Relaxed point defects in FeCo7 (Fm-3m)

Each is one defect in a periodic cell, named by the atoms that it adds and removes. Nearby atoms may have rearranged, and its site needn't be the most stable one. Unless it was free, the lattice is the bulk crystal's, which may come from another functional.

One interstitial Be atom (BeCo56Fe8, net moment 121 μB), relaxed in r2SCAN with the lattice free:
65
Lattice="7.0741 0 -7.0741 -7.0741 -7.0741 0 0 7.0741 -7.0741" pbc="T T T"
Co 1.77 1.767 -13.953
Co 3.543 5.304 -12.384
Co 5.307 7.067 -12.384
Co -0.003 -0.006 -10.619
Co 1.77 1.767 -10.625
Co 3.542 3.539 -10.619
Co 5.307 5.304 -10.62
Co 1.77 -3.34 -8.847
Co -0.02 -1.753 -8.848
Co -1.75 -0.023 -8.848
Co 1.77 -0.011 -8.847
Co -3.337 1.767 -8.847
Co -0.008 1.767 -8.847
Co 3.548 1.767 -8.847
Co 6.876 1.767 -8.847
Co 1.77 3.545 -8.847
Co 5.29 3.556 -8.848
Co 3.559 5.287 -8.848
Co 1.77 6.873 -8.847
Co 0.01 -3.548 -7.087
Co -1.767 -1.771 -7.069
Co 1.771 -1.753 -7.057
Co -3.545 0.007 -7.087
Fe -0.001 -0.004 -7.076
Co 3.542 -0.006 -7.074
Co -1.75 1.768 -7.057
Co 1.77 1.767 -7.069
Co 5.29 1.765 -7.057
Co -0.003 3.539 -7.074
Fe 3.54 3.537 -7.076
Co -1.767 5.304 -7.073
Co 1.768 5.287 -7.057
Co -0.02 -5.309 -5.293
Co -1.767 -3.53 -5.31
Co 1.771 -3.518 -5.293
Co -3.527 -1.771 -5.31
Co -0.008 -1.771 -5.31
Co -5.306 -0.023 -5.293
Co -1.767 -0.011 -5.31
Co 1.771 -0.023 -5.327
Co -3.515 1.768 -5.293
Co -0.02 1.768 -5.327
Co 3.559 1.765 -5.327
Co -1.767 3.54 -5.31
Co 1.768 3.556 -5.327
Co -0.004 5.304 -5.31
Co 1.77 1.767 -3.74
Co -1.75 -5.309 -3.562
Co -5.306 -1.753 -3.562
Co -1.767 -1.771 -3.55
Co 1.771 -1.788 -3.562
Co -1.785 1.768 -3.562
Co -3.545 -3.548 -3.532
Fe -0.001 -3.537 -3.543
Fe -3.534 -0.004 -3.543
Co 0.01 0.007 -3.532
Fe 3.537 -0.001 -3.54
Fe 0.002 3.534 -3.54
Be -5.304 -5.308 -1.773
Co -1.75 -3.518 -1.771
Co -3.515 -1.753 -1.771
Co -0.02 -1.788 -1.771
Co -1.785 -0.023 -1.771
Fe -3.537 -3.54 -0.005
Fe 0.002 -0.001 -0.005
